Relaxed structures: I4/mcm Mo5Si3(110) on F-43m AlP(110)

4 cells of Mo5Si3(110) on 6 of AlP(110), with [001] along [1-1-1]; the film is strained by −1.8% and −3.3% in the plane and +2.0% along its normal. The learned potential PET-MAD placed the film on the substrate, for up to three pairs of terminations. DFT then relaxed up to 6 Å on each side of the interface, with the rest of the substrate held and the rest of the film rigid, and the same atoms of each slab alone.

The interface (60 Al, 80 Mo, 60 P and 48 Si atoms), relaxed in r2SCAN+rVV10:
248
Lattice="7.7267 5.4636 0 -7.7267 10.9272 0 0 0 46.08" pbc="T T F"
P -0.005 1.223 7.041
P -3.868 6.686 7.041
P -0.005 6.686 7.041
P 3.858 6.686 7.041
P -3.868 12.15 7.041
P -0.005 12.15 7.041
Al 1.927 2.326 7.649
Al -1.936 7.79 7.649
Al 1.927 7.79 7.649
Al 5.791 7.79 7.649
Al -1.936 13.253 7.649
Al 1.927 13.253 7.649
Al -0.001 0.003 9.064
Al -3.864 5.466 9.064
Al -0.001 5.466 9.064
Al 3.862 5.466 9.064
Al -3.864 10.93 9.064
Al -0.001 10.93 9.064
P -1.934 4.099 9.158
P 1.93 4.099 9.158
P 5.793 4.099 9.158
P -5.797 9.562 9.158
P -1.934 9.562 9.158
P 1.93 9.562 9.158
P 0 1.342 11.057
Al 1.933 2.717 11.096
P -3.863 6.806 11.057
P 0 6.806 11.057
P 3.863 6.806 11.057
Al -1.93 8.181 11.096
Al 1.933 8.181 11.096
Al 5.796 8.181 11.096
P -3.863 12.269 11.057
P 0 12.269 11.057
Al -1.93 13.644 11.096
Al 1.933 13.644 11.096
Al 0 0 13.003
P -1.932 4.098 13.003
P 1.932 4.098 13.003
P 5.795 4.098 13.003
Al -3.863 5.464 13.003
Al 0 5.464 13.003
Al 3.863 5.464 13.003
P -5.795 9.561 13.003
P -1.932 9.561 13.003
P 1.932 9.561 13.003
Al -3.863 10.927 13.003
Al 0 10.927 13.003
P 0 1.366 14.935
Al -1.932 2.732 14.935
Al 1.932 2.732 14.935
P -3.863 6.83 14.935
P 0 6.83 14.935
P 3.863 6.83 14.935
Al -5.795 8.195 14.935
Al -1.932 8.195 14.935
Al 1.932 8.195 14.935
P -3.863 12.293 14.935
P 0 12.293 14.935
Al -1.932 13.659 14.935
Al 0 0 16.867
P -1.932 4.098 16.867
P 1.932 4.098 16.867
P 5.795 4.098 16.867
Al -3.863 5.464 16.867
Al 0 5.464 16.867
Al 3.863 5.464 16.867
P -5.795 9.561 16.867
P -1.932 9.561 16.867
P 1.932 9.561 16.867
Al -3.863 10.927 16.867
Al 0 10.927 16.867
P 0 1.366 18.798
Al -1.932 2.732 18.798
Al 1.932 2.732 18.798
P -3.863 6.83 18.798
P 0 6.83 18.798
P 3.863 6.83 18.798
Al -5.795 8.195 18.798
Al -1.932 8.195 18.798
Al 1.932 8.195 18.798
P -3.863 12.293 18.798
P 0 12.293 18.798
Al -1.932 13.659 18.798
P -1.947 4.125 20.68
P 5.815 4.112 20.729
Al 0.03 5.434 20.697
P 1.936 9.537 20.733
P -5.833 9.586 20.695
Al -3.865 10.895 20.694
Al -0.005 10.89 20.738
Al 3.837 10.926 20.729
Al -0.004 0.048 20.764
P 1.948 4.063 20.784
Al 3.856 5.456 20.759
P -1.929 9.524 20.754
Al 1.806 13.596 22.535
P 0.076 6.783 22.612
P -3.952 6.895 22.603
Al 5.705 8.188 22.563
P -3.874 12.318 22.566
Al -1.889 13.581 22.58
P -0.031 1.5 22.679
Al -1.927 8.076 22.653
Al 1.969 8.191 22.681
P -0.027 12.151 22.749
Al 1.95 2.786 22.816
P 3.861 6.754 22.751
P -2.04 4.366 24.201
P -5.969 9.739 24.248
Al -3.748 10.764 24.291
Al 0.218 5.266 24.416
P -1.907 14.97 24.492
Al 7.532 5.658 24.602
P -1.945 9.333 24.616
P 2.009 9.656 24.566
Al -3.916 5.873 24.723
Al -0.138 10.836 24.805
Al 4.022 5.638 24.909
P 2.185 3.957 24.959
Si 2.768 8.25 26.216
Si -1.115 13.678 26.227
Si 0.79 6.962 26.307
Si 4.855 9.493 26.297
Si -3.057 12.319 26.296
Si -1.164 5.681 26.413
Si -4.932 11.055 26.448
Si 0.936 14.98 26.364
Mo 6.484 5.183 27.129
Si -2.059 8.953 27.06
Mo 4.811 7.189 27.238
Si -0.164 2.119 27.254
Mo 2.538 2.48 27.252
Mo 0.99 4.579 27.259
Mo -3.293 6.463 27.306
Mo 0.652 9.326 27.263
Mo -0.855 11.454 27.296
Si 3.721 4.85 27.443
Mo -4.667 8.641 27.412
Si 1.817 11.724 27.362
Mo 3.133 9.753 28.345
Mo -2.615 13.89 28.332
Mo -1.463 4.018 28.352
Mo 2.345 6.764 28.391
Mo -0.705 7.129 28.367
Mo -3.363 10.842 28.391
Mo -6.541 11.159 28.364
Mo 0.455 13.61 28.393
Mo 0.831 2.799 29.684
Mo 2.757 4.17 29.743
Si 0.471 5.345 29.726
Mo 4.687 5.55 29.733
Si -2.672 5.747 29.725
Mo 6.624 6.912 29.677
Si 4.371 8.076 29.697
Mo -3.011 8.284 29.696
Si 1.185 8.503 29.714
Mo -1.099 9.643 29.687
Mo 0.837 11.017 29.727
Si -1.443 12.18 29.728
Si -4.607 12.577 29.716
Si -0.79 15.315 29.687
Si -5.306 9.452 29.755
Mo 2.77 12.373 29.751
Mo -1.497 4.068 31.128
Mo 2.359 6.798 31.107
Mo -0.694 7.038 31.133
Mo 3.173 9.752 31.108
Mo -3.429 10.903 31.135
Mo -6.503 11.133 31.12
Mo 0.427 13.635 31.109
Mo -2.629 13.863 31.122
Si -0.133 2.132 32.043
Si 3.73 4.864 32.043
Si -2.065 8.962 32.043
Si 1.798 11.693 32.043
Mo 2.563 2.417 32.168
Mo 1.037 4.579 32.17
Mo 6.427 5.148 32.168
Mo -3.232 6.514 32.168
Mo 4.9 7.311 32.17
Mo -4.758 8.677 32.17
Mo 0.632 9.246 32.168
Mo -0.895 11.409 32.17
Si -1.098 5.548 33.191
Si 0.833 6.913 33.195
Si 2.765 8.28 33.191
Si 4.697 9.645 33.195
Si -4.962 11.011 33.195
Si -3.03 12.377 33.191
Si -1.098 13.742 33.195
Si 0.834 15.109 33.191
Mo 0.633 1.054 34.213
Mo -0.895 3.213 34.21
Mo 4.497 3.786 34.213
Mo 2.968 5.944 34.21
Mo -1.298 7.883 34.213
Mo -2.827 10.042 34.21
Mo 2.565 10.615 34.213
Mo 1.036 12.774 34.21
Si 1.8 3.499 34.313
Si 5.663 6.23 34.313
Si -3.995 7.596 34.313
Si -0.132 10.328 34.313
Mo 0.435 5.427 35.267
Mo -2.631 5.667 35.264
Mo 4.298 8.159 35.267
Mo 1.233 8.399 35.264
Mo -5.36 9.525 35.267
Mo -1.497 12.257 35.267
Mo -4.562 12.496 35.264
Mo -0.699 15.228 35.264
Mo 0.844 2.824 36.643
Si -1.448 3.986 36.618
Mo 2.755 4.173 36.643
Mo 4.707 5.556 36.643
Si 2.415 6.718 36.618
Mo 6.618 6.905 36.643
Si -0.751 7.107 36.62
Mo -3.04 8.271 36.643
Mo -1.088 9.654 36.643
Si 3.112 9.839 36.62
Si -3.38 10.816 36.618
Mo 0.823 11.003 36.643
Si -6.546 11.205 36.62
Mo 2.775 12.386 36.643
Si 0.484 13.547 36.618
Si -2.683 13.936 36.62
Mo 0.443 5.413 38.043
Mo -2.636 5.678 38.045
Mo 4.306 8.145 38.043
Mo 1.227 8.41 38.045
Mo -5.352 9.511 38.043
Mo -1.489 12.242 38.043
Mo -4.568 12.508 38.045
Mo -0.704 15.239 38.045
Mo 0.607 1.095 38.892
Mo -0.869 3.176 38.887
Mo 4.47 3.826 38.892
Mo 2.994 5.907 38.887
Mo -1.325 7.924 38.892
Mo -2.801 10.005 38.887
Mo 2.539 10.656 38.892
Mo 1.063 12.737 38.887
Si 1.802 3.496 39.091
Si 5.665 6.228 39.091
Si -3.993 7.593 39.091
Si -0.129 10.325 39.091

The strained slab of I4/mcm Mo5Si3(110) alone (80 Mo and 48 Si atoms), relaxed in r2SCAN+rVV10:
128
Lattice="7.7267 5.4636 0 -7.7267 10.9272 0 0 0 25.92" pbc="T T F"
Si -1.104 5.509 6.587
Si 0.827 6.875 6.585
Si 2.759 8.241 6.587
Si 4.691 9.607 6.585
Si -4.968 10.973 6.585
Si -3.036 12.338 6.587
Si -1.104 13.704 6.585
Si 0.827 15.07 6.587
Si -0.138 2.095 7.542
Si 3.725 4.826 7.542
Si -2.07 8.924 7.542
Si 1.793 11.656 7.542
Mo 2.551 2.389 7.662
Mo 1.036 4.532 7.662
Mo 6.414 5.121 7.662
Mo -3.244 6.487 7.661
Mo 4.899 7.263 7.662
Mo -4.759 8.629 7.662
Mo 0.619 9.219 7.662
Mo -0.896 11.361 7.662
Mo -1.489 4.004 8.644
Mo 2.375 6.735 8.644
Mo -0.72 7.015 8.644
Mo 3.143 9.747 8.644
Mo -3.42 10.833 8.644
Mo -6.515 11.113 8.644
Mo 0.443 13.565 8.644
Mo -2.652 13.844 8.644
Mo 0.814 2.768 10.005
Mo 2.772 4.153 10.005
Si 0.49 5.303 10.023
Mo 4.677 5.5 10.005
Si -2.699 5.715 10.022
Mo 6.636 6.885 10.005
Si 4.353 8.035 10.023
Mo -3.023 8.251 10.005
Si 1.165 8.447 10.022
Si -5.305 9.401 10.023
Mo -1.118 9.598 10.005
Mo 0.84 10.982 10.005
Si -1.442 12.133 10.023
Mo 2.746 12.329 10.005
Si -4.63 12.545 10.022
Si -0.767 15.277 10.022
Mo -1.51 4.034 11.393
Mo 2.354 6.766 11.393
Mo -0.699 6.985 11.393
Mo 3.164 9.717 11.393
Mo -3.441 10.864 11.393
Mo -6.494 11.083 11.393
Mo 0.422 13.595 11.393
Mo -2.631 13.815 11.393
Si -0.14 2.095 12.336
Si 3.723 4.827 12.336
Si -2.072 8.924 12.336
Si 1.792 11.656 12.336
Mo 2.557 2.379 12.461
Mo 1.03 4.542 12.463
Mo 6.42 5.111 12.461
Mo -3.239 6.477 12.461
Mo 4.894 7.273 12.463
Mo -4.765 8.639 12.463
Mo 0.625 9.209 12.461
Mo -0.901 11.371 12.463
Si -1.105 5.51 13.485
Si 0.827 6.876 13.489
Si 2.759 8.242 13.485
Si 4.69 9.607 13.489
Si -4.968 10.973 13.489
Si -3.036 12.34 13.485
Si -1.105 13.705 13.489
Si 0.827 15.072 13.485
Mo 0.627 1.016 14.506
Mo -0.902 3.175 14.503
Mo 4.49 3.748 14.506
Mo 2.961 5.907 14.503
Mo -1.305 7.846 14.506
Mo -2.834 10.005 14.503
Mo 2.558 10.578 14.506
Mo 1.03 12.737 14.503
Si 1.793 3.461 14.606
Si 5.657 6.193 14.606
Si -4.002 7.559 14.606
Si -0.139 10.291 14.606
Mo 0.428 5.39 15.56
Mo -2.638 5.629 15.557
Mo 4.291 8.122 15.56
Mo 1.226 8.361 15.557
Mo -5.367 9.488 15.56
Mo -1.504 12.219 15.56
Mo -4.569 12.459 15.557
Mo -0.706 15.191 15.557
Mo 0.837 2.787 16.936
Si -1.455 3.949 16.911
Mo 2.748 4.136 16.936
Mo 4.7 5.519 16.936
Si 2.409 6.68 16.911
Mo 6.611 6.868 16.936
Si -0.758 7.069 16.914
Mo -3.047 8.233 16.936
Mo -1.095 9.616 16.936
Si 3.105 9.801 16.914
Si -3.386 10.778 16.911
Mo 0.816 10.965 16.936
Si -6.553 11.167 16.914
Mo 2.769 12.348 16.936
Si 0.477 13.51 16.911
Si -2.69 13.899 16.914
Mo 0.436 5.376 18.336
Mo -2.643 5.641 18.338
Mo 4.3 8.107 18.336
Mo 1.22 8.373 18.338
Mo -5.359 9.473 18.336
Mo -1.495 12.205 18.336
Mo -4.575 12.47 18.338
Mo -0.711 15.202 18.338
Mo 0.6 1.057 19.185
Mo -0.876 3.138 19.18
Mo 4.464 3.789 19.185
Mo 2.988 5.87 19.18
Mo -1.331 7.887 19.185
Mo -2.807 9.968 19.18
Mo 2.532 10.618 19.185
Mo 1.056 12.7 19.18
Si 1.796 3.458 19.384
Si 5.659 6.19 19.384
Si -3.999 7.556 19.384
Si -0.136 10.288 19.384
